Relaxed point defects in Ca3MgO4 (Cmmm)

Each is one defect in a periodic cell, named by the atoms that it adds and removes. Nearby atoms may have rearranged, and its site needn't be the most stable one. Unless it was free, the lattice is the bulk crystal's, which may come from another functional.

One interstitial Cu atom (Ca27CuMg9O36, charge +1), relaxed in r2SCAN:
73
Lattice="0 9.3293 -3.3015 0 0 -9.9046 -9.9036 4.6647 0" pbc="T T T"
Ca -9.846 13.964 -13.175
Mg -3.305 9.473 -12.62
Ca -1.644 6.954 -11.549
O -8.384 9.302 -11.543
O -4.864 9.328 -11.456
O -1.745 9.325 -11.456
Ca -8.261 11.638 -11.55
O -0.014 2.381 -9.899
Mg -6.599 4.64 -9.911
Ca -3.302 4.639 -9.902
O -6.608 6.896 -9.911
O -0.004 6.899 -9.907
O -3.304 7.048 -9.904
Mg -9.902 9.307 -9.911
Ca -6.638 9.31 -9.907
Mg -3.304 9.301 -9.905
O -6.625 11.733 -9.908
Ca -9.877 13.979 -9.907
O -3.302 2.186 -9.834
O -4.867 9.332 -8.355
O -1.74 9.331 -8.355
O -5.045 4.663 -8.256
O -1.558 4.662 -8.252
Ca -8.251 6.975 -8.265
Ca -4.97 6.969 -8.263
Ca -1.638 6.968 -8.262
O -8.37 9.308 -8.265
Ca -8.254 11.642 -8.262
Ca -4.996 2.374 -8.222
Ca -1.61 2.37 -8.22
O -8.14 4.643 -8.246
Mg -3.303 9.458 -7.193
O -3.303 2.269 -6.604
Mg -6.637 4.666 -6.617
Ca -3.305 4.667 -6.603
O -6.614 6.887 -6.617
O -9.878 7.074 -6.605
O -3.303 7.125 -6.614
Mg -9.881 9.327 -6.613
Ca -6.662 9.306 -6.63
O -9.89 11.549 -6.617
O -6.6 11.716 -6.604
Ca -4.997 2.367 -4.984
Ca -1.608 2.367 -4.985
O -8.139 4.648 -4.967
O -1.562 4.649 -4.95
Ca -1.591 6.925 -4.951
Cu -3.299 9.066 -4.953
O -8.369 9.312 -4.952
O -1.48 9.277 -4.956
O -5.045 4.649 -4.947
Ca -5.012 6.926 -4.947
Ca -8.249 6.985 -4.949
O -5.118 9.278 -4.941
Ca -8.245 11.638 -4.949
Ca -4.954 11.621 -4.95
O -3.303 2.18 -3.37
O -0.006 2.384 -3.303
Ca -9.835 4.638 -3.33
Mg -6.603 4.636 -3.277
Ca -3.304 4.637 -3.302
Mg -0.001 4.635 -3.281
O -6.616 6.884 -3.28
O -3.303 7.081 -3.293
Ca -6.67 9.301 -3.267
O -9.897 11.546 -3.285
O -6.6 11.715 -3.295
Ca -1.651 2.292 -1.651
O -1.573 4.623 -1.652
O -8.127 4.636 -1.646
O -5.035 4.623 -1.65
Ca -8.269 6.965 -1.642
Ca -4.967 6.954 -1.645

One interstitial Cu atom (Ca27CuMg9O36, charge +3), loosely relaxed in r2SCAN:
73
Lattice="0 9.3293 -3.3015 0 0 -9.9046 -9.9036 4.6647 0" pbc="T T T"
Mg -3.302 9.496 -12.535
Ca -8.259 11.633 -11.552
Ca -1.631 6.973 -11.544
O -8.4 9.298 -11.55
O -4.886 9.338 -11.433
O -1.718 9.336 -11.432
O -3.3 2.097 -9.877
O -0.015 2.381 -9.908
Ca -9.834 4.634 -9.858
Mg -6.612 4.648 -9.9
Ca -3.304 4.654 -9.904
O -6.59 6.889 -9.916
O -0.02 6.897 -9.912
O -3.303 7.05 -9.917
Mg -9.894 9.316 -9.911
Ca -6.652 9.319 -9.91
Mg -3.303 9.304 -9.882
O -6.627 11.752 -9.91
O -4.877 9.331 -8.365
O -1.729 9.331 -8.361
O -8.128 4.638 -8.258
Ca -8.252 6.97 -8.27
Ca -4.976 6.979 -8.269
Ca -1.632 6.979 -8.267
O -8.379 9.305 -8.269
Ca -8.256 11.641 -8.267
Ca -5.009 11.672 -8.292
Ca -5.006 2.372 -8.222
Ca -1.597 2.372 -8.224
O -5.021 4.673 -8.248
O -1.583 4.672 -8.245
Mg -3.304 9.446 -7.216
O -3.301 2.278 -6.607
Mg -6.651 4.64 -6.642
Ca -3.304 4.601 -6.609
Ca -9.863 4.658 -6.604
O -6.612 6.88 -6.622
O -9.878 7.092 -6.607
Mg -9.861 9.307 -6.645
Ca -6.684 9.297 -6.649
O -9.893 11.539 -6.623
O -6.594 11.696 -6.599
O -3.307 7.413 -6.509
Ca -1.598 2.343 -4.987
O -8.122 4.645 -4.956
Ca -5.095 6.86 -4.962
Ca -1.509 6.861 -4.963
O -5.068 9.248 -4.963
O -1.542 9.241 -4.969
O -4.998 4.637 -4.929
O -1.608 4.637 -4.936
Ca -8.262 6.983 -4.949
Cu -3.305 8.89 -4.899
O -8.367 9.306 -4.946
Ca -8.234 11.631 -4.945
Ca -4.976 11.637 -4.94
O -3.303 7.522 -3.416
O -3.303 2.104 -3.325
O -0.012 2.364 -3.296
Ca -3.302 4.504 -3.302
Ca -9.819 4.63 -3.346
Mg -6.611 4.63 -3.266
O -6.605 6.886 -3.279
O -0.004 6.882 -3.283
Mg -9.895 9.294 -3.26
O -6.592 11.716 -3.301
Ca -6.679 9.301 -3.246
O -5.007 4.638 -1.684
O -1.607 4.637 -1.68
Ca -1.625 2.306 -1.642
O -8.133 4.631 -1.649
Ca -8.266 6.96 -1.643
Ca -4.978 6.975 -1.639

One interstitial Cu atom (Ca27CuMg9O36, charge -1), relaxed in r2SCAN:
73
Lattice="0 9.3293 -3.3015 0 0 -9.9046 -9.9036 4.6647 0" pbc="T T T"
Mg -3.389 9.571 -12.66
Ca -1.663 6.936 -11.565
O -8.444 9.273 -11.489
O -4.902 9.322 -11.454
O -1.788 9.326 -11.469
Ca -8.269 11.626 -11.522
Mg -6.539 4.583 -9.957
O -0.008 2.355 -9.872
Ca -3.3 4.624 -9.913
Mg -0.011 4.59 -9.915
O -6.608 6.898 -9.912
O -0.023 6.945 -9.913
O -3.31 7.063 -9.906
Ca -6.649 9.279 -9.912
Mg -3.315 9.298 -9.892
O -6.632 11.659 -9.9
Ca -9.901 13.984 -9.911
O -3.319 2.295 -9.769
Ca -9.754 4.601 -9.817
O -1.554 4.648 -8.255
O -5.068 4.659 -8.261
Ca -8.25 6.956 -8.266
Ca -4.962 6.956 -8.259
Ca -1.65 6.961 -8.258
O -8.445 9.295 -8.327
O -4.89 9.323 -8.345
O -1.781 9.322 -8.332
Ca -8.264 11.641 -8.294
Ca -5.022 2.385 -8.206
Ca -1.621 2.365 -8.216
O -8.116 4.634 -8.188
Mg -3.375 9.472 -7.095
O -3.283 6.971 -6.663
Ca -6.785 9.319 -6.698
O -9.867 11.519 -6.653
O -6.619 11.752 -6.655
O -3.315 2.234 -6.602
Mg -6.625 4.741 -6.579
Ca -3.339 4.67 -6.59
Mg -0.034 4.656 -6.607
O -6.61 6.902 -6.65
O -9.879 7.043 -6.609
Ca -1.615 2.342 -4.978
Ca -5.008 2.374 -4.986
O -1.604 4.618 -4.979
O -8.108 4.663 -5.044
O -5.079 4.682 -4.97
Ca -1.543 6.89 -4.951
Ca -8.194 7.024 -4.962
O -8.576 9.31 -4.959
O -5.671 9.331 -4.966
O -0.967 9.252 -4.986
Ca -8.214 11.621 -4.956
Ca -4.913 7.179 -4.936
Cu -2.84 9.061 -4.89
Ca -4.931 11.432 -4.946
O -3.313 2.222 -3.409
Ca -9.717 4.625 -3.41
Mg -6.524 4.635 -3.27
Ca -3.325 4.589 -3.305
Mg -0.041 4.602 -3.296
O -6.618 6.873 -3.257
O -9.888 7.054 -3.33
O -9.877 11.508 -3.256
O -6.622 11.731 -3.251
O -3.277 6.838 -3.247
Ca -6.788 9.299 -3.221
Ca -1.629 2.201 -1.652
Ca -4.955 6.929 -1.663
O -7.971 4.613 -1.644
O -5.01 4.574 -1.632
O -1.554 4.574 -1.631
Ca -8.282 6.907 -1.639

One interstitial Cu atom (Ca27CuMg9O36, atomic moments summing to 0.6 μB), loosely relaxed in r2SCAN:
73
Lattice="0 9.3293 -3.3015 0 0 -9.9046 -9.9036 4.6647 0" pbc="T T T"
Ca -9.842 13.955 -13.184
Mg -3.304 9.629 -12.586
Ca -1.658 6.94 -11.568
Ca -8.265 11.626 -11.555
O -8.391 9.286 -11.546
O -4.865 9.333 -11.459
O -1.743 9.333 -11.462
O -0.009 2.369 -9.896
Mg -6.591 4.632 -9.93
Ca -3.298 4.649 -9.905
Mg -0.001 4.634 -9.925
O -6.604 6.892 -9.921
O -0.007 6.899 -9.918
O -3.302 7.065 -9.903
Ca -6.638 9.295 -9.911
Mg -3.304 9.288 -9.887
O -6.634 11.718 -9.901
Ca -9.875 13.971 -9.91
O -3.3 2.267 -9.804
O -5.062 4.665 -8.255
Ca -8.247 6.962 -8.268
Ca -4.969 6.961 -8.266
Ca -1.636 6.962 -8.261
O -8.393 9.299 -8.282
O -4.853 9.32 -8.348
O -1.749 9.32 -8.348
Ca -8.26 11.632 -8.263
Ca -5.015 2.393 -8.209
Ca -1.588 2.395 -8.208
O -8.126 4.63 -8.249
O -1.542 4.666 -8.245
Mg -3.299 9.436 -7.141
Ca -6.676 9.294 -6.652
O -3.302 2.255 -6.611
Mg -6.64 4.663 -6.61
Ca -3.306 4.665 -6.604
O -6.615 6.874 -6.623
O -9.871 7.063 -6.6
O -3.304 7.108 -6.614
Mg -9.886 9.325 -6.603
O -9.886 11.538 -6.616
O -6.599 11.71 -6.613
Ca -9.828 13.954 -6.645
Ca -1.612 2.35 -4.984
Ca -4.991 2.35 -4.984
O -8.124 4.641 -4.974
O -5.064 4.628 -4.965
O -1.551 4.629 -4.969
Ca -8.245 6.976 -4.951
O -8.397 9.3 -4.952
O -5.181 9.258 -4.982
O -1.431 9.261 -4.982
Ca -8.24 11.623 -4.951
Ca -5.016 6.906 -4.943
Ca -1.591 6.907 -4.947
Cu -3.307 8.989 -4.873
Ca -4.954 11.587 -4.946
O -3.301 2.149 -3.363
O -0.005 2.378 -3.312
Mg -6.596 4.616 -3.274
Ca -3.302 4.583 -3.305
Mg -0.001 4.616 -3.287
O -6.616 6.877 -3.278
O -3.303 6.873 -3.303
Ca -6.666 9.294 -3.276
O -9.895 11.539 -3.288
O -6.6 11.703 -3.293
Ca -4.95 6.943 -1.664
Ca -1.648 2.26 -1.646
O -8.099 4.62 -1.65
O -5.046 4.597 -1.642
O -1.548 4.599 -1.645
Ca -8.269 6.947 -1.647

One interstitial Cu atom (Ca27CuMg9O36, charge +2, atomic moments summing to 0.9 μB), loosely relaxed in r2SCAN:
73
Lattice="0 9.3293 -3.3015 0 0 -9.9046 -9.9036 4.6647 0" pbc="T T T"
Ca -9.844 13.963 -13.174
Mg -3.303 9.484 -12.562
Ca -1.638 6.972 -11.551
Ca -8.262 11.637 -11.553
O -8.392 9.301 -11.547
O -4.881 9.338 -11.436
O -1.726 9.338 -11.436
O -3.304 2.124 -9.867
O -0.012 2.382 -9.905
Mg -6.611 4.647 -9.906
Ca -3.302 4.64 -9.906
O -6.591 6.896 -9.916
O -0.015 6.9 -9.914
O -3.306 7.04 -9.915
Mg -9.892 9.315 -9.908
Ca -6.646 9.314 -9.908
Mg -3.303 9.309 -9.886
O -6.627 11.748 -9.91
O -4.869 9.332 -8.358
O -1.737 9.334 -8.356
O -8.136 4.643 -8.257
Ca -8.251 6.975 -8.273
Ca -4.972 6.979 -8.263
Ca -1.634 6.98 -8.266
O -8.375 9.31 -8.269
Ca -8.255 11.648 -8.266
Ca -5.003 11.678 -8.286
Ca -5 2.374 -8.224
Ca -1.605 2.373 -8.226
O -5.03 4.672 -8.248
O -1.577 4.672 -8.245
Mg -3.304 9.429 -7.185
O -3.302 2.283 -6.602
Mg -6.654 4.645 -6.641
Ca -3.305 4.634 -6.603
Ca -9.87 4.654 -6.603
O -6.621 6.881 -6.625
O -9.878 7.087 -6.61
Mg -9.864 9.308 -6.644
Ca -6.671 9.305 -6.638
O -9.886 11.541 -6.625
O -6.597 11.71 -6.603
O -3.303 7.325 -6.537
Ca -1.601 2.349 -4.984
O -8.13 4.652 -4.963
Ca -5.091 6.875 -4.963
Ca -1.511 6.875 -4.966
O -8.37 9.312 -4.951
O -5.084 9.261 -4.96
O -1.519 9.26 -4.968
O -5.009 4.64 -4.931
O -1.597 4.64 -4.936
Ca -8.265 6.99 -4.948
Cu -3.301 8.849 -4.887
Ca -8.234 11.637 -4.95
Ca -4.972 11.624 -4.943
O -3.302 7.422 -3.393
O -3.302 2.125 -3.33
O -0.008 2.377 -3.296
Ca -3.302 4.546 -3.303
Ca -9.828 4.635 -3.336
Mg -6.611 4.626 -3.267
O -6.613 6.884 -3.281
Mg -9.897 9.288 -3.266
Ca -6.673 9.301 -3.264
O -9.9 11.544 -3.284
O -6.597 11.715 -3.297
O -5.01 4.635 -1.675
O -1.597 4.635 -1.674
Ca -1.633 2.294 -1.641
O -8.127 4.634 -1.645
Ca -8.263 6.964 -1.642
Ca -4.972 6.972 -1.65

One interstitial Li atom (Ca27LiMg9O36, charge +1), loosely relaxed in r2SCAN:
73
Lattice="0 9.3293 -3.3015 0 0 -9.9046 -9.9036 4.6647 0" pbc="T T T"
Ca -1.662 6.975 -11.566
O -8.36 9.3 -11.555
Ca -8.252 11.634 -11.557
O -4.836 9.333 -11.509
O -1.77 9.334 -11.513
O -3.302 2.211 -9.864
O -0.019 2.383 -9.905
Mg -6.599 4.647 -9.91
Ca -3.304 4.639 -9.903
Mg -0.003 4.652 -9.915
O -6.587 6.907 -9.911
O -0.019 6.907 -9.913
O -3.301 7.036 -9.905
Ca -6.616 9.314 -9.909
Mg -3.303 9.326 -9.903
O -6.618 11.734 -9.91
Ca -9.902 13.98 -9.908
O -8.157 4.639 -8.257
Ca -8.254 6.972 -8.272
Ca -4.949 6.983 -8.251
O -8.35 9.305 -8.258
O -4.838 9.332 -8.299
O -1.768 9.334 -8.298
Ca -8.255 11.643 -8.262
Ca -4.982 11.675 -8.274
Ca -4.977 2.358 -8.233
Ca -1.631 2.362 -8.23
O -5.047 4.666 -8.245
O -1.557 4.669 -8.248
Ca -1.652 6.987 -8.246
Mg -3.303 9.442 -6.931
O -3.306 2.272 -6.601
Mg -6.65 4.635 -6.637
Ca -3.3 4.659 -6.597
O -6.627 6.887 -6.622
O -9.89 7.072 -6.613
Mg -9.859 9.296 -6.647
Ca -6.603 9.307 -6.605
Ca -0.002 9.305 -6.601
O -9.876 11.549 -6.615
O -6.596 11.716 -6.598
O -3.305 7.166 -6.524
Ca -1.628 2.345 -4.975
O -8.171 4.646 -4.952
O -5.05 4.629 -4.952
Ca -5.105 6.865 -4.951
Ca -1.502 6.86 -4.955
O -8.335 9.303 -4.953
O -4.884 9.276 -4.953
Ca -4.931 11.612 -4.954
O -1.556 4.627 -4.946
Ca -8.282 6.978 -4.95
Li -3.299 8.319 -4.933
O -1.716 9.274 -4.947
Ca -8.218 11.63 -4.945
O -3.303 7.147 -3.385
O -3.303 2.211 -3.343
O -0.008 2.385 -3.293
Mg -6.627 4.613 -3.266
Ca -3.303 4.635 -3.31
O -6.628 6.887 -3.278
Mg -9.885 9.273 -3.252
Ca -6.601 9.306 -3.298
O -9.885 11.551 -3.285
O -6.586 11.715 -3.303
Ca -9.901 13.971 -3.302
Mg -3.304 9.466 -2.958
Ca -1.666 2.283 -1.653
O -5.037 4.637 -1.66
O -1.569 4.639 -1.658
Ca -4.947 6.975 -1.66
O -8.149 4.629 -1.649
Ca -8.265 6.966 -1.637

One interstitial F atom (Ca27FMg9O36, charge -1), loosely relaxed in r2SCAN:
73
Lattice="0 9.3293 -3.3015 0 0 -9.9046 -9.9036 4.6647 0" pbc="T T T"
Ca -1.639 6.946 -11.548
O -8.401 9.306 -11.471
O -4.842 9.301 -11.524
O -1.767 9.305 -11.524
Ca -8.258 11.647 -11.522
Ca -4.967 11.653 -11.547
O -3.302 2.151 -9.886
Mg -6.543 4.603 -9.937
Ca -3.284 4.613 -9.915
O -6.613 6.918 -9.904
O -3.302 7.037 -9.908
O -0.006 6.952 -9.904
O -9.895 7.083 -9.861
Mg -9.88 9.26 -9.907
Ca -6.607 9.3 -9.904
Mg -3.303 9.307 -9.904
Ca 0 9.325 -9.901
O -6.592 11.67 -9.901
Ca -9.742 4.643 -9.835
O -5.034 4.638 -8.278
Ca -4.961 6.96 -8.269
Ca -1.643 6.965 -8.265
O -8.407 9.324 -8.316
O -4.839 9.313 -8.285
O -1.762 9.318 -8.283
Ca -8.254 11.659 -8.284
Ca -1.642 2.328 -8.242
O -1.566 4.641 -8.248
O -8.102 4.657 -8.174
Ca -8.253 6.989 -8.246
Mg -3.301 9.339 -6.872
O -3.304 7.012 -6.689
Ca -6.761 9.343 -6.671
O -3.304 2.246 -6.601
O -0.005 2.368 -6.601
Mg -6.617 4.723 -6.581
Ca -3.322 4.69 -6.591
Mg -0.072 4.717 -6.558
O -6.598 6.913 -6.629
O -9.897 11.564 -6.631
O -6.622 11.776 -6.648
Ca -4.966 2.344 -4.958
Ca -1.64 2.344 -4.956
O -8.098 4.675 -5.026
O -1.609 4.694 -4.958
Ca -8.22 7.031 -4.966
Ca -1.676 7.173 -4.952
O -8.544 9.335 -4.971
O -1.022 9.389 -4.957
Ca -4.983 11.537 -4.952
Ca -8.256 11.653 -4.954
O -5.047 4.692 -4.948
Ca -4.929 7.17 -4.946
F -3.301 8.941 -4.947
O -5.582 9.386 -4.944
Ca -9.735 4.662 -3.37
Mg -0.077 4.664 -3.354
O -3.304 2.15 -3.32
Mg -6.542 4.66 -3.291
Ca -3.306 4.655 -3.304
O -6.617 6.895 -3.277
O -9.885 7.109 -3.344
O -9.896 11.551 -3.275
O -6.629 11.762 -3.257
O -3.303 6.986 -3.218
Ca -6.779 9.321 -3.231
Mg -3.305 9.335 -3.029
Ca -1.624 2.211 -1.656
O -1.562 4.606 -1.651
O -7.967 4.642 -1.642
O -4.995 4.602 -1.636
Ca -8.289 6.946 -1.642
Ca -4.969 6.945 -1.644

One interstitial F atom (Ca27FMg9O36, atomic moments summing to 0.9 μB), loosely relaxed in r2SCAN:
73
Lattice="0 9.3293 -3.3015 0 0 -9.9046 -9.9036 4.6647 0" pbc="T T T"
Ca -1.649 6.975 -11.573
O -4.837 9.328 -11.575
O -1.758 9.327 -11.609
O -8.371 9.372 -11.565
Ca -4.948 11.653 -11.575
Ca -8.223 11.796 -11.502
Mg -6.553 4.667 -10.197
O -3.299 2.274 -9.922
Ca -3.295 4.673 -9.911
O -6.582 6.878 -9.934
O -0.045 6.885 -9.908
O -9.899 7.036 -9.908
O -3.296 7.089 -9.926
Ca -6.642 9.287 -9.914
Mg -3.405 9.34 -9.905
Mg -9.887 9.353 -9.897
O -6.521 11.574 -9.909
Ca -0.303 9.335 -9.819
F -8.114 4.673 -9.068
Ca -1.65 2.34 -8.277
O -1.555 4.655 -8.277
Ca -4.926 7.007 -8.282
O -8.364 9.285 -8.257
O -4.849 9.317 -8.274
Ca -4.935 11.635 -8.254
Ca -8.235 11.733 -8.318
O -4.988 4.667 -8.198
Ca -8.233 6.868 -8.219
Ca -1.661 6.97 -8.247
O -1.837 9.325 -8.172
O -8.106 4.587 -6.843
O -3.285 2.233 -6.613
O -0.032 2.418 -6.614
Ca -3.216 4.652 -6.6
Mg -6.248 4.764 -6.555
O -0.007 6.897 -6.625
O -6.519 6.967 -6.611
O -3.296 7.046 -6.602
Mg -9.853 9.316 -6.635
Ca -6.613 9.329 -6.629
Mg -3.314 9.328 -6.608
Ca -0.057 9.328 -6.565
O -6.592 11.718 -6.623
O -5.015 4.671 -4.962
Ca -8.244 6.945 -4.993
Ca -1.647 6.97 -4.965
O -8.354 9.321 -4.97
O -1.828 9.327 -4.985
Ca -4.944 11.647 -4.978
Ca -8.263 11.672 -4.979
Ca -1.653 2.354 -4.938
O -1.549 4.666 -4.933
Ca -4.927 7.039 -4.938
O -4.855 9.343 -4.949
O -8.215 4.672 -4.648
Ca -0.167 9.326 -3.435
O -3.297 2.28 -3.303
O -0.005 2.426 -3.309
Mg -6.639 4.661 -3.296
Ca -3.305 4.674 -3.308
O -6.593 6.961 -3.316
O -3.289 7.077 -3.31
Mg -9.883 9.337 -3.301
Ca -6.639 9.349 -3.306
Mg -3.339 9.336 -3.32
O -9.898 11.617 -3.302
O -6.59 11.764 -3.333
O -8.132 4.671 -1.78
Ca -1.652 2.356 -1.664
O -5.052 4.67 -1.691
O -1.57 4.662 -1.66
Ca -8.26 7.001 -1.671
Ca -4.943 7.021 -1.682

One interstitial F atom (Ca27FMg9O36, charge +2, atomic moments summing to 0.9 μB), loosely relaxed in r2SCAN:
73
Lattice="0 9.3293 -3.3015 0 0 -9.9046 -9.9036 4.6647 0" pbc="T T T"
O -1.792 9.33 -11.658
Ca -1.667 6.98 -11.615
O -8.36 9.34 -11.591
O -4.872 9.334 -11.582
Ca -8.266 11.635 -11.598
Ca -4.937 11.651 -11.616
Mg -6.528 4.661 -10.079
Mg -0.012 4.649 -9.952
O -0.007 6.966 -9.952
Mg -3.383 9.336 -9.95
Ca -0.266 9.33 -9.991
O -6.583 11.748 -9.96
O -3.303 2.273 -9.95
Ca -3.286 4.672 -9.949
O -6.608 6.869 -9.934
O -9.901 7.051 -9.94
O -3.299 7.089 -9.95
Ca -6.614 9.308 -9.947
F -8.244 4.668 -8.438
Ca -1.664 2.344 -8.311
O -5.051 4.666 -8.3
O -1.533 4.666 -8.307
Ca -8.266 7.028 -8.294
Ca -4.936 7.012 -8.312
Ca -1.661 6.991 -8.29
O -8.353 9.33 -8.292
O -4.863 9.33 -8.304
O -1.76 9.33 -8.266
Ca -8.267 11.635 -8.298
O -3.298 2.241 -6.65
Mg -6.243 4.659 -6.656
O -6.579 6.894 -6.659
O -0.005 2.368 -6.649
Ca -3.217 4.658 -6.642
O -0.008 6.927 -6.644
O -3.302 7.064 -6.644
Mg -9.891 9.344 -6.635
Ca -6.598 9.331 -6.644
Mg -3.344 9.324 -6.636
O -6.592 11.738 -6.64
Ca -0.159 9.327 -6.538
O -8.05 4.667 -5.838
Ca -4.931 2.323 -4.983
Ca -1.665 2.34 -4.984
O -5.008 4.663 -5.011
O -1.526 4.662 -4.993
Ca -8.264 7.025 -4.998
Ca -4.933 7.009 -4.98
Ca -1.665 6.978 -4.982
O -8.349 9.324 -4.997
O -4.869 9.33 -4.998
O -1.809 9.328 -4.961
Ca -4.936 11.642 -4.984
Ca -8.261 11.674 -4.991
O -8.102 4.662 -4.419
Mg -3.314 9.321 -3.351
Ca -0.08 9.326 -3.403
O -3.302 2.252 -3.334
O -0.004 2.394 -3.343
Ca -3.278 4.655 -3.346
O -6.592 6.916 -3.338
O 0 6.944 -3.336
O -3.307 7.057 -3.339
Mg -9.899 9.324 -3.346
Ca -6.608 9.331 -3.34
O -6.613 11.781 -3.332
Mg -6.487 4.662 -3.171
Ca -1.664 2.353 -1.686
O -5.038 4.667 -1.689
O -1.538 4.666 -1.686
Ca -8.255 6.992 -1.69
Ca -4.94 7.023 -1.688
O -8.134 4.667 -1.638

One interstitial F atom (Ca54FMg18O72, charge +1), relaxed in r2SCAN:
145
Lattice="9.9036 -4.6647 6.6031 9.9036 4.6647 -6.6031 -6.6024 9.3293 6.6031" pbc="T T T"
O 8.121 4.661 -5.018
O 6.601 2.423 -3.3
O 13.252 2.394 -3.325
Mg 6.511 4.661 -3.298
Ca 9.647 4.664 -3.332
O 6.604 6.902 -3.297
Ca 6.6 9.331 -3.297
O 11.731 4.665 -2.517
Ca 4.954 2.337 -1.656
Ca 11.559 2.383 -1.659
Ca 8.249 2.317 -1.641
Ca 14.877 2.319 -1.641
O 5.037 4.664 -1.647
O 8.13 4.665 -1.621
Ca 4.948 7.002 -1.644
Ca 8.245 7.013 -1.637
O 4.848 9.331 -1.638
O 11.67 4.666 -1.043
Mg 9.912 0.01 0.002
Ca 13.195 0.012 0.006
O 3.292 2.195 0.006
O 9.889 2.266 0.006
O 16.514 2.262 -0.001
O 6.606 2.408 -0.002
O 13.23 2.399 0.017
Ca 3.292 4.661 -0.002
Mg 6.556 4.676 0.014
O 6.597 6.931 0.009
O 3.302 7.067 0.005
O 9.889 7.067 0.006
Mg 3.292 9.318 0.012
Ca 6.6 9.342 0.005
O 3.307 11.618 0.01
Ca 9.751 4.668 0.125
Mg 13.277 4.664 0.207
F 1.656 -0.001 1.464
O 8.362 -0.002 1.644
Ca 4.973 2.346 1.643
Ca 11.553 2.338 1.647
O 1.549 4.644 1.646
O 5.044 4.671 1.627
Ca 11.555 6.988 1.645
O 8.354 9.329 1.647
Ca 1.638 11.642 1.638
O 4.858 -0.002 1.659
O 11.452 0.004 1.66
O 14.946 -0.003 1.668
Ca 8.249 2.322 1.667
Ca 14.864 2.32 1.66
Ca 1.648 2.354 1.671
O 8.109 4.668 1.717
O 11.664 4.663 1.729
O 14.767 4.665 1.66
Ca 1.654 6.99 1.657
Ca 4.948 7.005 1.662
Ca 8.241 7.017 1.673
O 1.751 9.324 1.658
O 4.85 9.35 1.652
Ca 4.944 11.639 1.671
O 9.908 -2.26 3.3
Mg 3.644 -0.001 3.31
Ca 6.688 -0.004 3.305
Mg 9.925 -0.001 3.3
Ca 13.187 0 3.304
O 3.349 2.272 3.282
O 9.906 2.254 3.305
O -0.018 2.378 3.294
O 6.615 2.392 3.307
O 13.208 2.406 3.31
Mg 0.002 4.662 3.307
Ca 3.318 4.661 3.297
Mg 6.609 4.674 3.312
Ca 9.908 4.662 3.345
O 0.004 6.912 3.306
O 6.599 6.938 3.311
O 13.21 6.927 3.31
O 3.303 7.076 3.307
O 9.903 7.067 3.302
Ca 0.007 9.323 3.302
Mg 3.295 9.324 3.316
Ca 6.611 9.339 3.314
Mg 9.912 9.324 3.297
O 3.283 11.615 3.293
Mg 13.189 4.663 3.35
Ca 8.258 -2.33 4.943
Ca 11.554 -2.336 4.948
O 4.912 0.001 4.928
Ca 1.657 2.283 4.942
O 1.554 4.633 4.939
O 5.062 4.672 4.943
Ca 11.547 6.987 4.945
O -1.737 9.327 4.943
O 11.446 9.327 4.915
O 8.375 -0.002 4.962
O 11.457 -0.006 4.956
Ca 4.98 2.349 4.964
Ca 8.263 2.337 4.96
Ca 11.554 2.327 4.956
O -1.557 4.664 4.955
O 8.156 4.665 4.971
O 11.664 4.662 4.984
Ca -4.95 6.996 4.954
Ca -1.641 6.982 4.951
Ca 1.656 6.987 4.951
Ca 4.955 7.008 4.957
Ca 8.25 6.999 4.961
O 1.748 9.327 4.954
O 8.357 9.329 4.968
O 4.848 9.362 4.952
Mg -3.226 9.329 6.419
Ca 13.116 9.326 6.505
O 9.913 -2.29 6.613
Ca 6.626 0.005 6.602
Mg 9.908 0.009 6.596
O 9.909 2.249 6.61
O 3.332 2.267 6.619
O 6.617 2.406 6.612
Mg 0.014 4.644 6.599
Ca 3.309 4.655 6.593
Mg 6.608 4.675 6.596
Ca 9.9 4.657 6.615
O 0.01 6.921 6.593
O 6.602 6.93 6.608
O -3.31 7.132 6.613
O 3.305 7.072 6.597
O 9.902 7.067 6.602
Ca 0.021 9.322 6.605
Mg 9.878 9.321 6.596
Ca 8.244 -2.318 8.242
O 1.557 4.658 8.244
O 5.066 4.669 8.25
Ca -1.624 6.98 8.239
Ca 1.662 6.989 8.243
Ca 4.952 7 8.248
O 8.357 -0.001 8.257
Ca 4.97 2.348 8.266
Ca 8.261 2.33 8.259
O 8.156 4.664 8.262
Ca 8.247 6.996 8.251
O 6.612 2.409 9.912
Ca 3.311 4.662 9.877
Mg 6.609 4.67 9.859
O 0.016 6.925 9.9
O 6.605 6.918 9.906
O 5.063 4.663 11.552
